Relaxed point defects in SnS2 (Fd-3m)

Each is one defect in a periodic cell, named by the atoms that it adds and removes. Nearby atoms may have rearranged, and its site needn't be the most stable one. Unless it was free, the lattice is the bulk crystal's, which may come from another functional.

Cr in place of one Sn atom (CrS32Sn15, charge +2, atomic moments summing to 3.2 μB), loosely relaxed in r2SCAN:
48
Lattice="0 10.4399 0 -10.4399 0 0 0 0 10.4399" pbc="T T T"
S -10.372 2.445 0.047
S -5.191 7.811 0.039
S -2.601 5.243 0.061
Sn -2.653 7.789 0.08
S -10.431 0.031 2.419
S -7.912 2.569 2.489
S -2.602 2.603 2.647
S -5.193 5.234 2.565
Sn -2.619 5.204 2.643
S -0.047 5.157 2.647
S -7.846 7.832 2.604
Sn -5.257 7.816 2.62
S -2.669 7.783 2.616
Sn -7.87 10.397 2.562
S -5.284 10.394 2.607
Sn -0.054 2.579 2.675
S -7.822 10.414 5.141
S -5.17 2.566 5.234
Sn -2.596 2.579 5.234
S -0.026 2.624 5.226
S -2.584 5.158 5.218
Sn -0.006 5.224 5.234
S -7.871 5.266 5.247
S -10.416 7.821 5.246
Sn -7.844 7.847 5.19
S -5.269 7.846 5.189
Sn -5.232 10.425 5.199
S -2.627 0.011 5.253
S -5.15 0.029 7.796
Sn -2.578 -0.001 7.812
S -7.785 2.634 7.812
Sn -5.205 2.606 7.807
S -2.614 2.569 7.812
Sn -7.797 5.225 7.819
S -10.379 5.291 7.823
S -7.845 7.821 7.78
Sn -10.397 7.868 7.795
S -5.214 5.188 7.853
S -2.546 7.848 7.932
S -0.005 0 8.01
Sn -7.759 2.586 10.348
S -7.995 0.034 10.425
Cr -10.391 0.158 10.425
S -5.207 2.622 10.388
S -7.787 5.165 10.388
Sn -5.2 5.213 10.428
S -0.068 8.15 10.411
S -2.371 10.381 10.409

Cr in place of one Sn atom (CrS32Sn15, atomic moments summing to 1.9 μB), relaxed in r2SCAN:
48
Lattice="0 10.4399 0 -10.4399 0 0 0 0 10.4399" pbc="T T T"
S -2.606 5.236 0.046
S -5.143 7.787 0.022
Sn -2.546 7.807 0.026
S 0 8.035 0.004
S -10.382 2.433 0.052
S -0.014 0.044 2.434
S -7.857 2.55 2.539
Sn -7.895 10.397 2.543
S -2.588 2.643 2.647
Sn -0.005 2.582 2.628
S -5.183 5.245 2.573
Sn -2.604 5.223 2.625
S -7.811 7.823 2.635
Sn -5.228 7.828 2.591
S -2.639 7.797 2.591
S -5.287 10.398 2.604
S -0.03 5.173 2.662
S -7.816 10.402 5.145
Sn -5.237 0.007 5.187
S -2.645 0.036 5.232
S -5.183 2.589 5.227
Sn -2.603 2.606 5.216
S -0.032 2.645 5.203
S -2.581 5.186 5.201
Sn -7.835 7.833 5.214
S -5.258 7.868 5.169
Sn 0 5.238 5.252
S -7.861 5.255 5.255
S -10.404 7.816 5.286
S -5.176 0.024 7.777
Sn -2.586 -0.001 7.811
S -7.789 2.648 7.84
Sn -5.216 2.598 7.804
S -2.637 2.587 7.787
Sn -7.828 5.237 7.833
S -10.398 5.283 7.835
S -7.82 7.819 7.794
S -5.244 5.178 7.861
Sn -10.395 7.889 7.887
S -2.545 7.854 7.891
S -0.043 0.01 7.984
S -8.025 0.011 10.423
Cr -0.072 0.082 10.423
Sn -7.788 2.554 10.403
S -5.222 2.612 10.383
S -7.782 5.149 10.403
Sn -5.2 5.206 10.437
S -2.435 10.395 10.379

Cr in place of one Sn atom (CrS32Sn15, charge -2, atomic moments summing to 2 μB), relaxed in r2SCAN:
48
Lattice="0 10.4399 0 -10.4399 0 0 0 0 10.4399" pbc="T T T"
S -0.005 2.439 0.005
S -2.648 5.265 0.026
S -5.175 7.802 0.029
Sn -2.562 7.876 0.009
S -0.004 0.006 2.424
Sn -7.896 10.426 2.549
S -7.852 2.582 2.562
Sn -0.025 2.559 2.56
S -5.197 5.245 2.569
Sn -2.61 5.221 2.6
S -0.037 5.188 2.647
S -7.819 7.823 2.646
Sn -5.233 7.837 2.605
S -2.645 7.804 2.59
S -5.275 10.417 2.646
S -2.643 2.643 2.658
S -2.65 0.038 5.248
S -5.21 2.573 5.227
Sn -2.627 2.608 5.221
S -0.057 2.646 5.188
S -7.867 5.245 5.236
S -2.591 5.189 5.189
Sn -0.009 5.218 5.215
Sn -7.834 7.824 5.212
S -5.252 7.856 5.197
S -7.805 10.397 5.17
Sn -5.227 10.435 5.219
S -10.405 7.792 5.252
S -5.19 0.018 7.792
S -7.814 2.631 7.845
Sn -5.225 2.595 7.821
S -2.638 2.623 7.787
Sn -7.851 5.216 7.825
S -10.424 5.256 7.785
S -7.821 7.794 7.775
Sn -2.57 0.019 7.869
S -5.264 5.185 7.86
Sn -10.435 7.885 7.879
S -2.607 7.862 7.877
S -0.023 0.001 8
S -8.006 0.004 10.438
Cr -0.013 -0.001 10.431
Sn -7.895 2.552 10.427
S -5.282 2.641 10.399
S -7.811 5.164 10.4
Sn -5.229 5.221 10.434
S -0.015 7.998 10.433
S -2.462 10.426 10.42

Cr in place of one Sn atom (CrS32Sn15, charge -4, atomic moments summing to 2 μB), relaxed in r2SCAN:
48
Lattice="0 10.4399 0 -10.4399 0 0 0 0 10.4399" pbc="T T T"
S -2.433 0.001 0.011
S -5.176 7.797 0.017
Sn -2.55 7.884 0.004
S -10.431 8.003 0.005
S -0.009 0.002 2.422
S -7.842 2.608 2.576
S -2.634 2.613 2.641
Sn -0.016 2.56 2.555
S -5.222 5.24 2.559
Sn -2.602 5.222 2.604
S -7.799 7.787 2.64
Sn -5.214 7.835 2.606
S -2.63 7.837 2.601
Sn -7.877 10.42 2.551
S -0.005 5.2 2.657
S -5.216 10.41 2.653
S -2.653 0.031 5.215
S -5.199 2.578 5.221
Sn -2.606 2.609 5.214
S -0.027 2.649 5.2
Sn -10.433 5.219 5.214
S -7.862 5.234 5.2
S -2.565 5.201 5.229
S -10.404 7.789 5.233
Sn -7.825 7.825 5.217
S -5.233 7.856 5.211
S -7.778 10.404 5.212
Sn -5.215 10.437 5.213
S -5.212 0.033 7.773
S -7.804 2.599 7.835
Sn -5.22 2.608 7.826
S -2.636 2.65 7.792
S -10.422 5.244 7.772
Sn -7.824 5.214 7.824
S -7.802 7.823 7.791
Sn -2.552 0.018 7.875
S -5.205 5.202 7.865
S -2.595 7.83 7.86
Sn -10.42 7.884 7.878
S -10.421 0.001 8.008
Cr -10.435 -0.001 10.434
S -0.003 2.435 10.429
Sn -7.885 2.546 10.431
S -5.259 2.639 10.415
S -7.785 5.172 10.431
Sn -5.215 5.218 10.432
S -2.647 5.258 10.438
S -7.998 10.43 10.416

Cr in place of one Sn atom (CrS32Sn15, charge -3, atomic moments summing to 1.4 μB), relaxed in r2SCAN:
48
Lattice="0 10.4399 0 -10.4399 0 0 0 0 10.4399" pbc="T T T"
S -2.441 0.001 0.001
S -2.649 5.264 0.023
S -5.174 7.793 0.027
Sn -2.552 7.887 0
S -10.438 8.002 0.003
S -8.011 10.436 -0.001
S -0.004 10.437 2.423
S -7.848 2.59 2.577
S -2.641 2.644 2.649
Sn -0.02 2.553 2.557
S -5.201 5.243 2.576
Sn -2.611 5.22 2.606
S -7.803 7.797 2.642
Sn -5.227 7.833 2.609
S -2.645 7.803 2.599
Sn -7.888 10.418 2.56
S -0.038 5.191 2.652
S -5.248 10.405 2.655
Sn -5.223 0 5.223
S -2.653 0.027 5.241
S -5.213 2.581 5.232
Sn -2.625 2.605 5.222
S -0.047 2.648 5.196
S -7.866 5.235 5.236
S -2.587 5.193 5.203
Sn -0.007 5.216 5.22
S -10.408 7.785 5.245
Sn -7.831 7.823 5.215
S -5.243 7.861 5.206
S -7.791 10.401 5.199
S -5.201 0.026 7.791
S -7.813 2.626 7.833
Sn -5.231 2.598 7.829
S -2.654 2.631 7.797
S -10.413 5.244 7.788
Sn -7.841 5.209 7.833
S -7.815 7.786 7.79
Sn -2.562 0.009 7.88
S -5.25 5.189 7.861
S -2.607 7.838 7.857
Sn -10.436 7.883 7.883
S -0.006 10.438 8.014
S -0.009 2.431 10.437
Sn -7.895 2.549 10.433
S -5.272 2.638 10.411
S -7.805 5.172 10.416
Sn -5.227 5.215 10.439
Cr -0.006 10.436 10.438

Cr in place of one Sn atom (CrS32Sn15, charge -1, atomic moments summing to 2.6 μB), relaxed in r2SCAN:
48
Lattice="0 10.4399 0 -10.4399 0 0 0 0 10.4399" pbc="T T T"
S -7.977 0.007 0.012
S -10.423 2.457 0.018
S -2.631 5.274 0.032
S -5.158 7.801 0.036
Sn -2.552 7.88 0.013
S -10.419 0.014 2.454
S -7.868 2.573 2.559
S -2.601 2.646 2.645
Sn -0.013 2.559 2.562
S -5.188 5.247 2.576
Sn -2.604 5.224 2.6
S -0.034 5.17 2.633
S -7.794 7.837 2.646
Sn -5.214 7.831 2.604
S -2.636 7.803 2.593
Sn -7.874 10.425 2.555
S -5.261 10.4 2.635
S -5.183 2.578 5.249
Sn -2.605 2.607 5.215
S -0.04 2.636 5.17
Sn -10.435 5.217 5.214
S -7.854 5.248 5.243
S -2.577 5.185 5.183
Sn -7.824 7.825 5.216
S -5.247 7.855 5.186
S -7.796 10.391 5.165
Sn -5.214 10.436 5.214
S -2.633 0.043 5.259
S -10.39 7.799 5.266
S -5.17 0.043 7.795
S -7.802 2.636 7.84
Sn -5.223 2.612 7.832
S -2.645 2.603 7.786
Sn -7.824 5.215 7.826
S -10.393 5.27 7.795
S -7.835 7.793 7.787
Sn -2.558 0.015 7.868
S -5.24 5.196 7.851
Sn -10.422 7.881 7.874
S -2.568 7.869 7.875
S -0.013 10.427 7.974
Sn -7.877 2.552 10.42
S -5.271 2.634 10.4
S -7.799 5.159 10.395
Sn -5.214 5.217 10.433
S -0.006 7.98 10.417
Cr -10.434 10.439 10.433
S -2.454 10.427 10.412

Cr in place of one Sn atom (CrS32Sn15, charge +1, atomic moments summing to 1.2 μB), loosely relaxed in r2SCAN:
48
Lattice="0 10.4399 0 -10.4399 0 0 0 0 10.4399" pbc="T T T"
Sn -5.281 5.16 0.022
S -2.685 5.212 0.042
S -5.23 7.757 0.04
S -0.098 7.959 0.003
S -2.481 10.343 0.003
S -0.043 2.364 0.084
S -8.077 10.398 0.083
Cr -0.131 10.31 0.22
S -10.406 0.036 2.429
S -7.883 2.559 2.546
Sn -0.003 2.731 2.602
S -5.223 5.216 2.6
Sn -2.643 5.219 2.616
S -0.048 5.253 2.636
Sn -5.221 7.797 2.614
S -2.66 7.78 2.571
Sn -7.712 10.439 2.602
S -5.19 10.392 2.637
S -2.573 2.63 2.653
S -7.81 7.869 2.654
Sn -2.593 2.607 5.243
S -0.022 2.661 5.168
S -2.595 5.186 5.192
Sn -0.022 5.264 5.243
Sn -7.836 7.848 5.245
S -5.256 7.847 5.19
S -7.779 10.419 5.167
Sn -5.177 10.42 5.243
S -2.594 0.038 5.271
S -5.167 2.554 5.259
S -7.888 5.273 5.259
S -10.404 7.846 5.272
S -5.157 0.014 7.814
S -7.836 2.606 7.83
Sn -5.243 2.587 7.839
S -2.643 2.588 7.815
Sn -7.853 5.198 7.839
S -10.427 5.284 7.813
S -7.853 7.798 7.817
Sn -2.555 0.024 7.852
S -5.274 5.167 7.884
Sn -10.417 7.886 7.853
S -2.568 7.873 7.86
S -0.017 10.425 8.106
Sn -7.905 2.535 10.382
S -5.317 2.575 10.415
S -7.866 5.123 10.415
Sn -2.667 7.775 10.424

Cr in place of one Sn atom (CrS32Sn15, charge +3, atomic moments summing to 2.5 μB), loosely relaxed in r2SCAN:
48
Lattice="0 10.4399 0 -10.4399 0 0 0 0 10.4399" pbc="T T T"
Sn -5.247 5.187 0.017
S -2.649 5.191 0.043
Sn -2.644 7.723 0.049
S -0.034 7.972 0.019
S -2.486 10.422 0.002
S -8.219 0.059 0.061
S -10.393 2.255 0.054
S -5.198 7.78 0.052
Cr -0.268 10.256 0.123
S 0.001 0.007 2.43
S -7.92 2.501 2.481
S -2.599 2.613 2.641
S -5.204 5.235 2.591
Sn -2.625 5.204 2.622
S -0.043 5.168 2.627
S -7.83 7.831 2.644
Sn -5.237 7.815 2.624
S -2.633 7.804 2.576
S -5.272 10.401 2.61
Sn -0.06 2.623 2.665
Sn -7.815 10.362 2.672
Sn -5.202 0 5.208
S -2.604 0.044 5.238
S -5.16 2.579 5.235
Sn -2.591 2.618 5.231
S -0.022 2.64 5.198
S -2.575 5.193 5.195
Sn -10.439 5.251 5.23
S -7.859 5.286 5.244
Sn -7.82 7.855 5.238
S -5.24 7.867 5.199
S -7.81 10.428 5.204
S -10.393 7.841 5.281
S -5.15 0.046 7.794
Sn -2.585 0.064 7.785
S -7.798 2.641 7.794
Sn -5.207 2.622 7.806
S -2.607 2.61 7.816
Sn -7.818 5.237 7.812
S -10.396 5.283 7.816
S -7.827 7.83 7.822
S -5.24 5.197 7.88
Sn -10.381 7.852 7.851
S -2.555 7.915 7.95
S -0.036 10.415 8.123
Sn -7.792 2.644 10.308
S -5.277 2.584 10.398
S -7.848 5.159 10.405
